Relaxed point defects in CdZn4Te5 (R3m)

Each is one defect in a periodic cell, named by the atoms that it adds and removes. Nearby atoms may have rearranged, and its site needn't be the most stable one. Unless it was free, the lattice is the bulk crystal's, which may come from another functional.

One interstitial Cd atom (Cd17Te80Zn64, charge +2), relaxed in r2SCAN+rVV10:
161
Lattice="-17.4102 0 0 -8.7051 -15.0776 0 -8.7051 5.0259 17.8825" pbc="T T T"
Cd -15.236 -11.329 0.035
Cd -17.424 -7.55 0.028
Cd -13.064 -7.524 0.032
Cd -6.538 -3.779 0.012
Te -21.625 -12.509 1.135
Te -8.851 -12.447 1.132
Te -15.244 -1.425 1.134
Te -17.427 -12.592 1.185
Te -13.063 -12.617 1.184
Te -19.628 -8.782 1.185
Te -15.24 -8.804 1.173
Te -10.875 -8.791 1.185
Te -6.528 -8.762 1.194
Te -17.441 -5.027 1.187
Te -13.032 -5.003 1.187
Te -8.703 -5.044 1.178
Te -4.356 -5.013 1.178
Te -10.849 -1.282 1.197
Te -6.536 -1.27 1.175
Te -2.191 -1.269 1.195
Cd -23.966 -13.823 1.899
Zn -17.409 -12.554 3.819
Zn -13.062 -12.554 3.819
Zn -23.94 -8.774 3.817
Zn -19.574 -8.793 3.821
Zn -15.244 -8.794 3.798
Zn -10.905 -8.794 3.822
Zn -21.768 -5.024 3.803
Zn -17.397 -5.042 3.822
Zn -13.068 -5.046 3.825
Zn -8.702 -5.031 3.803
Zn -19.602 -1.26 3.818
Zn -10.857 -1.269 3.821
Zn -6.525 -1.257 3.8
Zn -26.187 -12.509 3.87
Zn -21.683 -12.515 3.867
Zn -15.231 -1.344 3.871
Te -17.413 -10.052 4.649
Te -19.589 -6.279 4.643
Te -10.881 -6.284 4.646
Te -21.766 -2.515 4.645
Te -8.694 -2.521 4.648
Te -6.531 1.254 4.641
Te -13.069 -10.051 4.65
Te -26.117 -10.021 4.665
Te -21.768 -10.027 4.663
Te -23.939 -6.277 4.65
Te -15.234 -6.293 4.655
Te -17.431 -2.523 4.662
Te -13.035 -2.527 4.659
Te -19.6 1.246 4.658
Te -10.865 1.239 4.662
Te -15.23 1.258 4.749
Zn -26.135 -10.041 7.303
Zn -21.749 -10.043 7.303
Zn -17.406 -10.049 7.283
Zn -13.066 -10.045 7.286
Zn -23.936 -6.283 7.285
Zn -19.587 -6.285 7.282
Zn -15.232 -6.289 7.29
Zn -10.889 -6.285 7.285
Zn -21.762 -2.513 7.279
Zn -17.406 -2.526 7.3
Zn -13.06 -2.529 7.297
Zn -8.701 -2.511 7.283
Zn -19.595 1.262 7.297
Zn -10.869 1.262 7.3
Zn -6.534 1.256 7.282
Zn -15.234 1.255 7.533
Te -28.299 -11.308 8.128
Te -23.944 -11.284 8.144
Te -19.584 -11.309 8.127
Te -15.237 -11.311 8.125
Te -26.117 -7.533 8.132
Te -21.763 -7.536 8.132
Te -17.412 -7.54 8.128
Te -13.06 -7.54 8.131
Te -23.938 -3.771 8.118
Te -19.589 -3.771 8.127
Te -15.234 -3.775 8.13
Te -10.878 -3.771 8.126
Te -21.765 -0.003 8.126
Te -13.04 -0.016 8.149
Te -8.705 -0.003 8.132
Te -17.429 -0.013 8.153
Zn -23.939 -3.769 10.744
Zn -28.28 -11.313 10.758
Zn -23.94 -11.298 10.789
Zn -19.592 -11.31 10.756
Zn -15.235 -11.311 10.753
Zn -26.115 -7.54 10.765
Zn -21.761 -7.538 10.764
Zn -17.41 -7.542 10.756
Zn -13.055 -7.538 10.761
Zn -19.586 -3.77 10.759
Zn -15.237 -3.763 10.76
Zn -10.881 -3.769 10.758
Zn -21.765 -0.009 10.761
Zn -17.414 -0.006 10.801
Zn -13.058 -0.007 10.797
Zn -8.704 -0.002 10.764
Te -28.293 -8.803 11.598
Te -23.938 -8.788 11.615
Te -19.586 -8.802 11.596
Te -15.232 -8.799 11.596
Te -26.111 -5.023 11.597
Te -21.77 -5.022 11.594
Te -17.408 -5.029 11.601
Te -13.063 -5.024 11.596
Te -23.942 -1.267 11.598
Te -19.594 -1.263 11.617
Te -15.236 -1.262 11.616
Te -10.877 -1.262 11.613
Te -21.759 2.51 11.59
Te -17.407 2.511 11.612
Te -13.059 2.511 11.607
Te -8.71 2.515 11.6
Zn -28.276 -8.823 14.217
Zn -23.943 -8.792 14.243
Zn -19.61 -8.82 14.215
Zn -15.231 -8.804 14.211
Zn -26.092 -5.011 14.221
Zn -21.798 -5.012 14.216
Zn -17.402 -5.001 14.225
Zn -13.077 -5.003 14.217
Zn -23.946 -1.283 14.219
Zn -19.597 -1.267 14.245
Zn -15.232 -1.253 14.244
Zn -10.877 -1.266 14.24
Zn -21.733 2.505 14.209
Zn -17.398 2.509 14.242
Zn -13.07 2.505 14.235
Zn -8.743 2.512 14.221
Te -28.296 -6.285 15.007
Te -19.595 -6.283 15.007
Te -23.943 1.257 15.009
Te -30.47 -10.058 15.069
Te -26.112 -10.06 15.09
Te -21.769 -10.061 15.087
Te -17.411 -10.047 15.07
Te -23.943 -6.286 15.112
Te -15.237 -6.294 15.069
Te -26.118 -2.517 15.109
Te -21.77 -2.516 15.11
Te -17.411 -2.51 15.092
Te -13.06 -2.512 15.09
Te -19.579 1.25 15.087
Te -15.234 1.251 15.102
Te -10.893 1.25 15.087
Cd -28.057 -6.134 17.738
Cd -19.867 -6.141 17.732
Cd -23.946 0.962 17.742
Cd -15.209 -6.181 17.843
Cd -21.681 4.947 17.845
Cd -8.796 5.013 17.845
Cd -17.415 -2.513 17.876
Cd -13.073 -2.477 17.875
Cd -19.551 1.247 17.872
Cd -10.897 1.256 17.874
Cd -17.396 5.013 17.876
Cd -13.07 4.982 17.872

Te in place of one Zn atom (Cd16Te81Zn63, charge +2), relaxed in r2SCAN+rVV10:
160
Lattice="-17.4102 0 0 -8.7051 -15.0776 0 -8.7051 5.0259 17.8825" pbc="T T T"
Cd -10.866 -11.311 0.003
Cd -6.537 -11.309 0.002
Cd -15.224 -3.761 -0.001
Cd -2.175 -3.764 0
Cd -17.407 0 0.019
Cd -13.059 -0.007 0.002
Cd -4.342 -0.011 0.002
Te -17.409 -12.566 1.134
Te -13.048 -12.573 1.147
Te -19.592 -8.793 1.139
Te -15.225 -8.796 1.128
Te -10.877 -8.798 1.148
Te -17.405 -5.022 1.149
Te -13.052 -5.025 1.144
Te -4.349 -5.025 1.15
Te -10.879 -1.257 1.146
Te -6.526 -1.259 1.147
Te -21.771 -12.57 1.153
Te -8.703 -12.568 1.167
Te -6.531 -8.798 1.151
Te -8.705 -5.025 1.156
Te -15.232 -1.258 1.161
Te -2.173 -1.261 1.163
Zn -17.404 -12.698 3.734
Zn -19.707 -8.724 3.74
Zn -15.104 -8.727 3.73
Zn -26.113 -12.567 3.785
Zn -21.783 -12.578 3.764
Zn -13.024 -12.585 3.755
Zn -23.967 -8.784 3.766
Zn -10.853 -8.784 3.76
Zn -21.786 -5.006 3.764
Zn -17.402 -4.999 3.758
Zn -13.02 -5.008 3.756
Zn -8.699 -5.021 3.773
Zn -19.583 -1.259 3.781
Zn -15.227 -1.257 3.778
Zn -10.877 -1.281 3.759
Zn -6.527 -1.278 3.761
Te -17.403 -10.047 4.367
Te -26.116 -10.058 4.626
Te -21.786 -10.059 4.619
Te -13.032 -10.069 4.614
Te -23.937 -6.282 4.627
Te -19.588 -6.256 4.616
Te -15.22 -6.259 4.61
Te -10.872 -6.284 4.623
Te -21.761 -2.509 4.626
Te -17.404 -2.511 4.627
Te -13.054 -2.512 4.623
Te -8.702 -2.513 4.623
Te -19.577 1.247 4.634
Te -10.896 1.243 4.616
Te -6.506 1.246 4.616
Te -15.235 1.251 4.634
Zn -26.116 -10.038 7.25
Zn -21.893 -9.996 7.226
Zn -12.924 -9.993 7.219
Zn -10.846 -6.268 7.248
Zn -19.699 -6.202 7.221
Zn -15.096 -6.203 7.213
Zn -21.778 -2.523 7.248
Zn -17.396 -2.505 7.248
Zn -13.04 -2.525 7.247
Zn -8.703 -2.538 7.247
Zn -10.902 1.119 7.224
Zn -6.524 1.123 7.221
Te -17.409 -10.043 7.278
Zn -23.957 -6.267 7.251
Zn -19.582 1.243 7.258
Zn -15.248 1.247 7.259
Te -28.26 -11.325 8.124
Te -23.975 -11.323 8.125
Te -26.11 -7.542 8.12
Te -21.779 -7.53 8.124
Te -13.028 -7.532 8.125
Te -23.939 -3.77 8.122
Te -10.876 -3.772 8.117
Te -19.587 -3.737 8.121
Te -15.223 -3.745 8.125
Te -21.747 -0.024 8.125
Te -17.414 -0.005 8.12
Te -13.086 -0.03 8.125
Te -8.71 -0.02 8.127
Te -19.876 -11.473 8.209
Te -14.965 -11.451 8.199
Te -17.394 -7.232 8.195
Zn -10.877 -3.774 10.75
Zn -28.274 -11.303 10.76
Zn -23.945 -11.303 10.76
Zn -26.11 -7.542 10.753
Zn -21.771 -7.532 10.762
Zn -13.039 -7.536 10.765
Zn -23.942 -3.77 10.755
Zn -19.596 -3.768 10.759
Zn -15.211 -3.769 10.761
Zn -21.764 -0.019 10.762
Zn -17.408 -0.004 10.757
Zn -13.055 -0.019 10.763
Zn -8.707 -0.017 10.766
Zn -19.602 -11.318 10.873
Zn -15.224 -11.316 10.875
Zn -17.403 -7.535 10.874
Te -28.285 -8.8 11.601
Te -23.934 -8.799 11.601
Te -19.592 -8.794 11.609
Te -15.22 -8.795 11.612
Te -26.115 -5.031 11.595
Te -21.762 -5.028 11.6
Te -17.406 -5.009 11.612
Te -13.051 -5.032 11.604
Te -23.941 -1.26 11.6
Te -19.585 -1.261 11.605
Te -15.234 -1.262 11.607
Te -10.881 -1.265 11.602
Te -21.742 2.498 11.613
Te -17.406 2.507 11.602
Te -13.08 2.494 11.623
Te -8.707 2.502 11.609
Zn -28.289 -8.8 14.237
Zn -23.931 -8.804 14.236
Zn -26.114 -5.027 14.226
Zn -21.753 -5.027 14.237
Zn -13.049 -5.03 14.24
Zn -23.936 -1.255 14.237
Zn -19.584 -1.261 14.24
Zn -15.232 -1.258 14.243
Zn -10.877 -1.262 14.239
Zn -17.403 2.513 14.239
Zn -19.578 -8.8 14.265
Zn -15.236 -8.798 14.269
Zn -17.408 -5.022 14.258
Zn -21.76 2.511 14.256
Zn -13.061 2.508 14.264
Zn -8.704 2.517 14.265
Te -30.466 -10.054 15.084
Te -26.11 -10.053 15.077
Te -21.757 -10.056 15.085
Te -17.408 -10.055 15.099
Te -28.285 -6.288 15.078
Te -23.935 -6.288 15.07
Te -19.582 -6.287 15.085
Te -15.231 -6.284 15.084
Te -26.111 -2.518 15.076
Te -21.762 -2.517 15.075
Te -17.408 -2.512 15.085
Te -13.054 -2.518 15.076
Te -23.938 1.255 15.082
Te -19.579 1.253 15.08
Te -15.237 1.25 15.087
Te -10.879 1.251 15.084
Cd -28.311 -6.292 17.869
Cd -23.915 -6.296 17.861
Cd -26.113 -2.496 17.868
Cd -21.737 -2.502 17.867
Cd -17.406 -2.506 17.879
Cd -13.078 -2.501 17.87
Cd -19.576 1.256 17.873
Cd -15.235 1.251 17.88
Cd -17.405 5.005 17.869

One Zn vacancy (Cd16Te80Zn63, charge -2), relaxed in r2SCAN+rVV10:
159
Lattice="-17.4102 0 0 -8.7051 -15.0776 0 -8.7051 5.0259 17.8825" pbc="T T T"
Cd -21.766 -15.063 0.021
Cd -13.055 -15.063 0.014
Cd -23.925 -11.314 0.018
Cd -10.889 -11.318 0.021
Cd -8.701 -7.545 0.015
Cd -19.57 -3.775 0.018
Cd -15.247 -3.779 0.018
Cd -10.89 -3.766 0.018
Cd -6.521 -3.764 0.013
Cd -17.409 0 0.024
Te -17.413 -12.52 1.14
Te -19.545 -8.82 1.143
Te -15.272 -8.819 1.142
Te -21.743 -12.554 1.184
Te -13.08 -12.553 1.179
Te -8.702 -12.564 1.181
Te -10.89 -8.793 1.17
Te -6.515 -8.79 1.17
Te -17.41 -5.055 1.181
Te -13.063 -5.041 1.172
Te -8.705 -5.025 1.174
Te -4.35 -5.036 1.17
Te -15.233 -1.263 1.179
Te -2.18 -1.259 1.179
Te -10.877 -1.249 1.173
Te -6.54 -1.247 1.166
Zn -17.403 -12.559 3.746
Zn -15.234 -8.803 3.747
Zn -26.118 -12.568 3.804
Zn -21.756 -12.565 3.801
Zn -13.056 -12.564 3.795
Zn -23.941 -8.79 3.796
Zn -19.586 -8.795 3.751
Zn -10.88 -8.795 3.793
Zn -21.767 -5.024 3.795
Zn -17.406 -5.031 3.799
Zn -13.065 -5.028 3.797
Zn -8.703 -5.026 3.803
Zn -19.586 -1.251 3.802
Zn -15.236 -1.256 3.801
Zn -6.529 -1.256 3.791
Zn -10.885 -1.249 3.798
Te -26.117 -10.054 4.648
Te -17.411 -10.052 4.633
Te -13.06 -10.05 4.645
Te -21.761 -10.048 4.644
Te -19.59 -6.287 4.643
Te -15.234 -6.295 4.646
Te -10.884 -6.282 4.65
Te -21.764 -2.511 4.648
Te -13.06 -2.514 4.647
Te -8.707 -2.511 4.649
Te -10.871 1.261 4.645
Te -6.532 1.257 4.644
Te -23.941 -6.282 4.654
Te -17.412 -2.514 4.652
Te -19.587 1.256 4.653
Te -15.234 1.255 4.654
Zn -17.412 -10.05 7.263
Zn -26.115 -10.035 7.287
Zn -21.768 -10.041 7.28
Zn -13.056 -10.041 7.281
Zn -23.947 -6.276 7.292
Zn -19.598 -6.281 7.279
Zn -15.23 -6.284 7.281
Zn -10.873 -6.276 7.29
Zn -21.776 -2.518 7.286
Zn -17.41 -2.509 7.287
Zn -13.046 -2.518 7.284
Zn -8.703 -2.519 7.29
Zn -19.586 1.258 7.286
Zn -15.234 1.256 7.289
Zn -10.876 1.255 7.282
Zn -6.536 1.252 7.28
Te -28.291 -11.307 8.136
Te -23.942 -11.307 8.135
Te -19.588 -11.305 8.132
Te -15.236 -11.307 8.127
Te -26.116 -7.535 8.147
Te -21.766 -7.537 8.143
Te -17.415 -7.539 8.132
Te -13.058 -7.536 8.139
Te -23.941 -3.771 8.147
Te -19.588 -3.767 8.133
Te -15.234 -3.768 8.132
Te -10.879 -3.769 8.143
Te -21.763 -0.001 8.136
Te -17.411 0.001 8.141
Te -13.057 -0.001 8.133
Te -8.707 -0.001 8.142
Zn -28.292 -11.276 10.781
Zn -23.937 -11.277 10.78
Zn -19.584 -11.301 10.773
Zn -15.235 -11.306 10.766
Zn -21.79 -7.519 10.789
Zn -17.416 -7.542 10.772
Zn -13.039 -7.528 10.787
Zn -26.119 -7.409 10.805
Zn -24.052 -3.829 10.805
Zn -19.61 -3.783 10.778
Zn -15.202 -3.787 10.776
Zn -10.773 -3.829 10.802
Zn -21.788 -0.016 10.782
Zn -17.4 -0.003 10.783
Zn -13.018 -0.015 10.778
Zn -8.697 -0.02 10.79
Te -28.28 -8.782 11.63
Te -23.956 -8.783 11.63
Te -19.596 -8.79 11.614
Te -15.234 -8.795 11.615
Te -21.779 -5.014 11.63
Te -17.408 -5.023 11.609
Te -13.037 -5.023 11.631
Te -23.94 -1.277 11.634
Te -19.586 -1.258 11.616
Te -15.22 -1.261 11.615
Te -10.869 -1.275 11.633
Te -21.76 2.51 11.609
Te -17.41 2.516 11.617
Te -13.058 2.511 11.611
Te -8.704 2.512 11.616
Te -26.118 -5.024 11.819
Zn -21.776 2.518 14.25
Zn -19.587 -8.795 14.255
Zn -15.235 -8.796 14.259
Zn -28.329 -8.687 14.297
Zn -23.916 -8.672 14.299
Zn -21.832 -5.105 14.3
Zn -12.973 -5.104 14.301
Zn -17.41 -5.033 14.25
Zn -24.04 -1.297 14.303
Zn -19.613 -1.27 14.261
Zn -15.201 -1.273 14.261
Zn -10.762 -1.288 14.303
Zn -17.41 2.549 14.262
Zn -13.045 2.526 14.252
Zn -8.698 2.512 14.259
Te -28.155 -6.208 15.019
Te -24.071 -6.19 15.02
Te -26.107 -2.683 15.019
Te -30.473 -10.057 15.105
Te -17.411 -10.053 15.108
Te -26.118 -10.02 15.082
Te -21.764 -10.047 15.099
Te -19.579 -6.287 15.106
Te -15.237 -6.284 15.102
Te -21.777 -2.531 15.087
Te -17.408 -2.511 15.093
Te -13.029 -2.527 15.084
Te -23.936 1.251 15.103
Te -19.586 1.257 15.093
Te -15.232 1.257 15.09
Te -10.879 1.258 15.102
Cd -28.313 -6.292 17.758
Cd -23.923 -6.292 17.758
Cd -26.112 -2.493 17.757
Cd -26.119 -10.008 17.877
Cd -30.423 -2.532 17.879
Cd -21.798 -2.537 17.88
